Relaxed structures from a DFT study of Cr on Ga's site at the As core of the 90° Shockley partial in GaAs (F-43m)

They can include metastable forms and reference structures, such as a clean host or a free molecule. Learned potentials proposed many of the starting structures, and made any amorphous part.

The defect in the dipole's cell (As288CrGa287, charge +1, net moment 4 μB), relaxed in r2SCAN:
576
Lattice="19.6274 -19.6999 0.0151 21.968 19.6999 -0.0305 0 0 16.0337" pbc="T T T"
As 22.623 -13.537 0.005
Ga 18.004 -12.703 0.006
As 10.985 -10.246 0.015
As 17.971 -10.243 0.006
As 24.877 -10.238 0.002
Ga 20.288 -9.43 0.005
As 20.319 -6.972 0.006
As 27.196 -6.997 0.003
Ga 22.636 -6.153 0.004
Ga 29.502 -6.208 0.018
Ga 8.598 -6.127 0.013
Ga 15.7 -6.139 0.001
As 29.546 -3.763 0.018
As 36.205 -3.776 -0.006
As 8.506 -3.663 0.015
As 15.822 -3.681 -0.001
As 22.752 -3.694 0.002
Ga 3.81 -2.874 0.009
Ga 18.182 -2.868 0.004
Ga 25.073 -2.867 -0.003
As 18.521 -0.422 0.003
Ga 1.109 0.421 0.009
As 28.242 2.814 -0.014
As 21.152 2.873 -0.001
As 35.46 2.851 -0.006
As 14.358 3.003 -0.002
Ga 23.493 3.702 -0.001
Ga 16.648 3.758 0
As 30.621 6.091 0.025
As 16.714 6.192 0.009
As 23.594 6.158 -0.001
Ga 19.011 6.997 0
Ga 25.93 6.96 0.006
Ga 32.949 6.965 -0.007
As 12.133 9.416 -0.006
As 19.025 9.443 0.005
As 25.955 9.427 -0.002
Ga 14.427 10.225 0.033
Ga 21.325 10.265 -0.006
Ga 28.28 10.25 0.007
As 21.281 12.722 -0.011
As 28.249 12.72 -0.009
Ga 16.677 13.482 -0.007
Ga 23.585 13.539 -0.015
As 23.472 15.998 -0.025
Ga 18.832 16.805 -0.021
As 3.462 -0.418 0.061
Ga 7.896 0.423 0.067
Ga 30.668 3.595 0.119
As 14.391 12.665 0.079
Ga 31.838 -2.955 0.207
Ga 13.898 0.621 0.248
As 32.313 -0.539 0.631
Ga 11.626 0.619 1.33
As 34.63 -0.581 1.711
Ga 12.174 -6.06 1.946
As 12.232 -3.572 1.861
Ga 24.327 0.417 1.936
As 10.969 2.937 1.904
As 16.985 -16.812 2.003
Ga 19.286 -15.982 2.009
As 19.17 -13.531 2.009
As 26.046 -13.502 1.991
Ga 14.494 -12.712 2.011
Ga 21.471 -12.714 2.008
As 21.433 -10.262 2.007
As 28.307 -10.255 1.995
As 14.48 -10.237 2.007
Ga 30.616 -9.498 2.008
Ga 9.819 -9.397 2.025
Ga 16.809 -9.42 2.013
Ga 23.733 -9.442 2.009
As 30.598 -7.074 2.017
As 16.842 -6.955 2.019
As 23.751 -6.997 2.008
As 9.828 -6.903 2.013
Ga 26.054 -6.202 2.005
Ga 19.177 -6.148 2.013
As 26.119 -3.76 2.002
As 5.022 -3.677 2.021
As 19.299 -3.688 2.019
Ga 28.41 -2.993 2.016
Ga 35.053 -2.993 1.997
Ga 21.637 -2.858 2.005
Ga 14.67 -2.82 1.983
As 28.856 -0.611 1.978
As 21.964 -0.411 1.985
Ga 17.485 0.431 2.025
Ga 39.265 0.435 1.964
As 4.239 2.874 1.997
As 17.721 2.881 2.006
As 24.658 2.863 1.989
Ga 27.051 3.639 2
Ga 20.033 3.705 2.004
Ga 34.19 3.652 1.996
Ga 6.491 3.763 1.962
Ga 13.217 3.826 1.978
As 27.107 6.117 2
As 34.14 6.131 1.987
As 13.272 6.242 2.007
As 20.135 6.159 2.004
Ga 29.456 6.927 2.034
Ga 8.704 7.017 1.952
Ga 15.579 6.994 2.013
Ga 22.448 6.985 2.002
As 15.58 9.429 2.028
As 22.477 9.444 2
As 29.469 9.421 2.009
Ga 17.872 10.25 2.008
Ga 24.794 10.262 1.999
As 17.826 12.697 2.005
As 24.762 12.726 1.992
Ga 20.113 13.529 1.994
Ga 27.08 13.558 1.997
As 19.997 15.983 1.98
Ga 22.28 16.815 1.975
As 21.964 19.273 1.975
Ga 32.868 -6.248 2.118
Ga 7.341 -2.809 2.058
As 15.18 -0.401 2.066
Ga 4.636 0.43 2.056
As 31.872 2.755 2.11
As 7.026 -0.353 2.198
As 32.797 -3.811 2.252
Cr 31.067 0.407 2.51
As 11.758 -0.366 3.667
Ga 35.647 0.427 3.847
Ga 11.168 -2.766 3.917
As 38.054 -0.42 3.903
Ga 27.677 0.343 3.883
Ga 9.861 3.812 3.936
As 20.44 -16.822 4.012
Ga 22.727 -15.987 4.015
As 15.683 -13.536 4.01
As 22.617 -13.541 4.013
Ga 18 -12.714 4.013
Ga 24.907 -12.718 4.009
As 10.985 -10.258 4.024
As 17.971 -10.255 4.012
As 24.863 -10.276 4.011
Ga 27.159 -9.477 4.004
Ga 13.306 -9.387 4.004
Ga 20.287 -9.44 4.013
As 20.32 -6.982 4.013
As 27.154 -7.048 4.012
As 13.322 -6.896 3.985
Ga 29.464 -6.327 4.025
Ga 22.633 -6.157 4.011
Ga 15.678 -6.111 4.02
Ga 8.67 -6.02 4.024
As 29.437 -3.921 4.018
As 22.744 -3.703 4.009
As 36.212 -3.745 4.012
As 15.771 -3.641 4.031
As 8.691 -3.507 4.027
Ga 3.784 -2.886 4.014
Ga 25.06 -2.882 4.003
Ga 18.153 -2.849 4.019
As 3.45 -0.428 4.013
As 25.345 -0.434 3.97
Ga 1.124 0.425 3.989
Ga 20.865 0.425 4.017
As 28.206 2.78 4.01
As 14.295 2.886 3.966
As 21.163 2.873 4.003
As 35.427 2.877 3.982
As 7.577 2.993 3.987
Ga 16.594 3.699 4.006
Ga 23.505 3.696 3.992
Ga 37.758 3.703 3.974
As 9.848 6.238 3.95
As 16.687 6.151 4.015
As 23.606 6.159 3.999
Ga 32.948 6.948 3.999
Ga 12.141 7.025 4.009
Ga 18.991 6.969 4.007
Ga 25.943 6.971 3.997
As 12.129 9.448 4.014
As 19.014 9.421 4.006
As 25.976 9.446 3.998
Ga 14.436 10.215 4.036
Ga 21.314 10.252 4.003
Ga 28.306 10.287 4.004
As 21.271 12.708 3.996
As 28.306 12.775 3.994
Ga 16.676 13.503 4.011
Ga 23.574 13.528 3.992
As 23.454 15.985 3.981
Ga 18.832 16.829 3.971
As 18.505 -0.404 4.067
Ga 14.06 0.422 4.059
Ga 30.656 3.566 4.077
As 30.616 6.074 4.058
As 14.409 12.645 4.07
Ga 31.615 -2.955 4.276
Ga 8.053 0.608 4.262
As 31.038 -0.573 4.857
Ga 10.321 0.612 5.351
As 28.765 -0.657 5.827
As 34.748 -0.471 5.912
Ga 39.238 0.422 5.913
As 10.949 2.93 5.917
As 16.967 -16.821 6.011
Ga 19.274 -15.993 6.016
As 19.162 -13.539 6.02
As 26.045 -13.502 6.026
Ga 14.509 -12.701 6.014
Ga 21.466 -12.721 6.02
As 21.427 -10.268 6.019
As 28.309 -10.259 6.008
As 14.485 -10.232 6.005
Ga 30.612 -9.482 6.037
Ga 9.818 -9.402 6.026
Ga 16.814 -9.423 6.014
Ga 23.727 -9.448 6.013
As 30.603 -7.057 6.046
As 16.849 -6.962 6.011
As 23.743 -7.002 6.018
As 9.826 -6.907 6.026
Ga 19.181 -6.151 6.015
Ga 26.046 -6.216 6.017
Ga 12.17 -6.061 6.008
As 26.095 -3.776 6.022
As 5 -3.703 6.01
As 19.303 -3.694 6.013
As 12.223 -3.568 6.005
Ga 28.392 -3.058 6.009
Ga 21.64 -2.865 6.014
Ga 35.062 -2.931 6.009
Ga 7.311 -2.832 6.011
As 21.971 -0.418 6.016
Ga 4.482 0.432 6.037
Ga 24.301 0.43 5.99
As 4.236 2.884 6.006
As 17.703 2.872 6.013
As 24.64 2.873 6.002
Ga 13.24 3.73 5.976
Ga 20.027 3.693 6.005
Ga 27.016 3.667 5.978
Ga 34.241 3.688 6.029
Ga 6.5 3.763 6.018
As 27.093 6.137 6.005
As 13.262 6.173 5.997
As 20.131 6.151 6.01
As 34.16 6.154 6.004
Ga 8.709 7.008 5.971
Ga 15.561 6.974 6.019
Ga 22.447 6.974 6.002
Ga 29.437 6.953 6.031
As 15.573 9.415 6.036
As 22.474 9.433 6.004
As 29.462 9.437 6.015
Ga 17.87 10.232 6.009
Ga 24.792 10.248 6.001
As 17.832 12.678 6.002
As 24.754 12.711 5.995
Ga 20.113 13.533 5.996
Ga 27.07 13.536 5.992
As 19.996 15.991 5.978
Ga 22.281 16.823 5.982
As 21.972 19.283 5.955
Ga 32.893 -6.274 6.09
Ga 14.634 -2.79 6.058
As 6.778 -0.412 6.096
Ga 17.332 0.43 6.07
As 31.927 2.816 6.15
As 32.849 -3.843 6.162
As 14.932 -0.338 6.197
Ga 32.509 0.416 6.495
As 10.189 -0.395 7.673
Ga 10.823 -2.793 7.918
Ga 27.863 0.402 7.917
Ga 35.919 0.386 7.863
Ga 9.875 3.78 7.934
As 20.438 -16.824 8.02
Ga 22.726 -15.99 8.025
As 15.681 -13.531 8.022
As 22.625 -13.536 8.023
Ga 17.999 -12.709 8.025
Ga 24.905 -12.676 8.018
As 10.981 -10.257 8.034
As 17.967 -10.248 8.024
As 24.878 -10.236 8.019
Ga 13.311 -9.42 8.013
Ga 20.285 -9.433 8.023
Ga 27.182 -9.436 8.012
As 20.317 -6.974 8.025
As 27.199 -6.993 8.022
As 13.35 -6.943 7.992
Ga 22.634 -6.153 8.023
Ga 29.505 -6.205 8.044
Ga 8.597 -6.127 8.03
Ga 15.697 -6.143 8.019
As 29.56 -3.753 8.041
As 36.219 -3.789 7.995
As 8.505 -3.663 8.032
As 15.82 -3.683 8.017
As 22.747 -3.694 8.024
Ga 3.809 -2.875 8.024
Ga 18.18 -2.869 8.023
Ga 25.067 -2.867 8.02
As 18.522 -0.423 8.021
As 25.472 -0.425 7.953
As 38.223 -0.436 7.955
Ga 1.111 0.421 8.019
Ga 20.851 0.427 8.004
As 28.191 2.841 7.985
As 35.452 2.825 8.011
As 7.628 2.889 8.001
As 21.153 2.873 8.013
As 14.359 3.002 8.014
Ga 23.494 3.702 8.006
Ga 37.758 3.71 7.999
Ga 16.65 3.759 8.015
As 30.605 6.099 8.04
As 9.843 6.209 7.969
As 16.714 6.193 8.023
As 23.593 6.158 8.012
Ga 12.143 6.985 8
Ga 19.012 6.997 8.014
Ga 25.929 6.96 8.011
Ga 32.941 6.951 8.009
As 12.136 9.411 8.01
As 19.025 9.443 8.017
As 25.954 9.426 8.01
Ga 14.431 10.214 8.043
Ga 28.279 10.249 8.019
Ga 21.325 10.264 8.008
As 21.28 12.721 8.002
As 28.248 12.719 8.006
Ga 16.685 13.471 8.004
Ga 23.585 13.537 8
As 23.471 15.996 7.987
Ga 18.842 16.8 7.989
As 3.463 -0.419 8.074
Ga 7.895 0.423 8.085
Ga 30.598 3.61 8.087
As 14.4 12.651 8.082
Ga 31.872 -3.013 8.231
Ga 13.899 0.621 8.265
As 32.442 -0.63 8.767
Ga 11.626 0.618 9.346
As 34.74 -0.619 9.761
As 12.231 -3.573 9.878
As 10.97 2.936 9.921
As 16.991 -16.815 10.019
Ga 19.291 -15.981 10.025
As 19.172 -13.53 10.025
As 26.046 -13.503 10.008
Ga 14.471 -12.747 10.028
Ga 21.475 -12.709 10.024
As 14.465 -10.263 10.024
As 21.438 -10.256 10.024
As 28.308 -10.259 10.012
Ga 30.618 -9.508 10.024
Ga 9.817 -9.399 10.042
Ga 16.798 -9.435 10.03
Ga 23.74 -9.431 10.026
As 30.606 -7.085 10.032
As 16.835 -6.965 10.036
As 23.765 -6.981 10.025
As 9.826 -6.904 10.03
Ga 19.171 -6.153 10.031
Ga 26.071 -6.175 10.022
Ga 12.173 -6.061 9.963
As 5.02 -3.678 10.037
As 19.294 -3.691 10.038
As 26.158 -3.72 10.02
Ga 35.106 -3.038 10.024
Ga 21.632 -2.859 10.025
Ga 28.466 -2.939 10.037
Ga 14.669 -2.82 10
As 28.776 -0.482 9.975
As 21.958 -0.411 10.009
Ga 17.487 0.432 10.043
Ga 24.315 0.424 9.961
Ga 39.283 0.433 9.972
As 4.24 2.873 10.014
As 17.723 2.882 10.023
As 24.644 2.869 10.008
Ga 34.157 3.566 10.016
Ga 20.036 3.705 10.021
Ga 27.024 3.66 10.016
Ga 6.491 3.762 9.979
Ga 13.218 3.825 9.995
As 27.096 6.131 10.017
As 34.104 6.07 10.005
As 13.274 6.24 10.024
As 20.135 6.16 10.02
Ga 8.704 7.014 9.969
Ga 15.581 6.992 10.03
Ga 22.449 6.984 10.019
As 15.582 9.426 10.044
As 22.476 9.443 10.016
As 29.464 9.427 10.026
Ga 17.874 10.245 10.024
Ga 24.794 10.258 10.015
As 17.831 12.692 10.02
As 24.761 12.723 10.008
Ga 20.117 13.524 10.009
Ga 27.078 13.557 10.013
As 20.003 15.978 9.994
Ga 22.284 16.812 9.991
As 21.976 19.271 9.987
Ga 32.891 -6.3 10.133
Ga 7.339 -2.809 10.075
As 15.182 -0.401 10.083
Ga 4.635 0.428 10.072
As 31.71 2.768 10.145
Ga 29.443 6.937 10.05
As 7.024 -0.353 10.215
As 32.853 -3.874 10.254
Ga 31.023 0.392 10.467
As 11.758 -0.366 11.683
Ga 11.167 -2.765 11.934
As 38.099 -0.427 11.92
Ga 27.652 0.393 11.941
Ga 35.719 0.418 11.878
As 20.443 -16.823 12.029
Ga 22.729 -15.987 12.031
As 15.681 -13.539 12.027
As 22.619 -13.54 12.029
Ga 18 -12.715 12.027
Ga 24.908 -12.717 12.025
As 10.982 -10.264 12.038
As 17.971 -10.256 12.029
As 24.865 -10.274 12.027
Ga 27.16 -9.477 12.019
Ga 13.303 -9.392 12.02
Ga 20.289 -9.438 12.028
As 20.323 -6.98 12.029
As 27.155 -7.046 12.026
As 13.321 -6.9 12
Ga 29.466 -6.336 12.033
Ga 22.637 -6.153 12.027
Ga 15.676 -6.113 12.037
Ga 8.669 -6.019 12.04
As 29.454 -3.925 12.023
As 36.236 -3.768 12.048
As 22.752 -3.698 12.024
As 15.769 -3.643 12.048
As 8.69 -3.506 12.043
Ga 3.784 -2.887 12.032
Ga 25.07 -2.877 12.021
Ga 18.151 -2.849 12.036
As 3.45 -0.429 12.031
As 25.344 -0.425 11.998
Ga 1.124 0.424 12.008
Ga 20.864 0.427 12.041
As 28.162 2.819 12.045
As 14.296 2.886 11.983
As 21.163 2.875 12.024
As 35.43 2.86 12
As 7.577 2.992 12.004
Ga 16.595 3.7 12.023
Ga 23.505 3.699 12.02
Ga 37.761 3.703 11.985
Ga 9.861 3.81 11.953
As 9.849 6.236 11.967
As 16.687 6.152 12.034
As 23.605 6.161 12.02
Ga 32.945 6.941 12.019
Ga 12.142 7.021 12.025
Ga 18.991 6.969 12.025
Ga 25.941 6.971 12.025
As 12.132 9.443 12.03
As 19.013 9.421 12.026
As 25.975 9.446 12.019
Ga 21.314 10.251 12.022
Ga 28.304 10.288 12.025
As 21.271 12.708 12.016
As 28.304 12.777 12.012
Ga 16.689 13.485 12.035
Ga 23.574 13.526 12.01
As 23.453 15.983 12
Ga 18.85 16.818 11.993
As 18.504 -0.404 12.086
Ga 14.06 0.422 12.076
Ga 30.585 3.611 12.144
As 30.602 6.097 12.081
Ga 14.441 10.202 12.059
As 14.421 12.629 12.1
Ga 31.665 -3.049 12.255
Ga 8.052 0.607 12.28
As 31.146 -0.646 12.764
Ga 10.319 0.611 13.366
As 28.86 -0.631 13.8
As 34.8 -0.472 13.915
Ga 39.245 0.423 13.945
As 10.948 2.929 13.934
As 16.969 -16.82 14.024
Ga 19.276 -15.991 14.03
As 19.164 -13.537 14.034
As 26.045 -13.502 14.042
Ga 14.512 -12.699 14.031
Ga 21.468 -12.719 14.035
As 21.431 -10.264 14.035
As 28.31 -10.259 14.023
As 14.486 -10.23 14.02
Ga 30.613 -9.483 14.05
Ga 9.818 -9.4 14.042
Ga 16.815 -9.421 14.03
Ga 23.731 -9.442 14.029
As 16.85 -6.96 14.027
As 23.751 -6.994 14.033
As 9.826 -6.906 14.041
Ga 26.057 -6.204 14.032
Ga 12.17 -6.06 14.023
Ga 19.183 -6.149 14.03
As 26.119 -3.76 14.032
As 5 -3.703 14.028
As 19.305 -3.692 14.028
As 12.222 -3.567 14.02
Ga 28.422 -3.035 14.011
Ga 21.643 -2.863 14.03
Ga 35.067 -2.935 14.028
Ga 7.311 -2.832 14.029
As 21.977 -0.417 14.037
Ga 24.31 0.431 14.029
As 4.235 2.884 14.023
As 17.703 2.873 14.032
As 24.64 2.875 14.033
Ga 13.239 3.73 13.994
Ga 20.027 3.694 14.026
Ga 27.015 3.667 14.046
Ga 34.246 3.693 14.041
Ga 6.5 3.763 14.035
As 27.093 6.137 14.037
As 13.261 6.173 14.015
As 20.13 6.152 14.029
As 34.163 6.157 14.02
Ga 8.709 7.008 13.986
Ga 15.561 6.973 14.04
Ga 22.447 6.975 14.025
As 22.474 9.434 14.024
As 29.461 9.441 14.036
Ga 17.871 10.23 14.032
Ga 24.792 10.249 14.022
As 17.834 12.675 14.032
As 24.754 12.712 14.014
Ga 20.114 13.532 14.019
Ga 27.07 13.537 14.011
As 19.999 15.99 14.007
Ga 22.283 16.822 14.004
As 21.976 19.283 13.978
As 30.604 -7.058 14.057
Ga 32.895 -6.275 14.112
Ga 14.633 -2.79 14.074
As 6.776 -0.412 14.114
Ga 4.481 0.432 14.056
Ga 17.33 0.431 14.087
As 31.926 2.826 14.143
Ga 29.435 6.959 14.068
As 15.574 9.413 14.063
As 32.852 -3.844 14.198
As 14.931 -0.338 14.213
Ga 32.571 0.44 14.411
As 10.19 -0.395 15.69
Ga 10.824 -2.793 15.935
Ga 35.902 0.406 15.901
As 20.436 -16.823 16.038
Ga 22.724 -15.99 16.041
As 15.689 -13.521 16.039
Ga 24.904 -12.677 16.034
Ga 13.316 -9.413 16.028
Ga 27.181 -9.439 16.026
As 13.352 -6.938 16.007
As 25.512 -0.431 15.968
As 38.208 -0.431 15.98
Ga 20.85 0.427 16.022
Ga 27.943 0.36 15.993
As 7.628 2.89 16.018
Ga 37.764 3.719 16.008
Ga 9.875 3.781 15.95
As 9.842 6.21 15.986
Ga 12.142 6.989 16.017
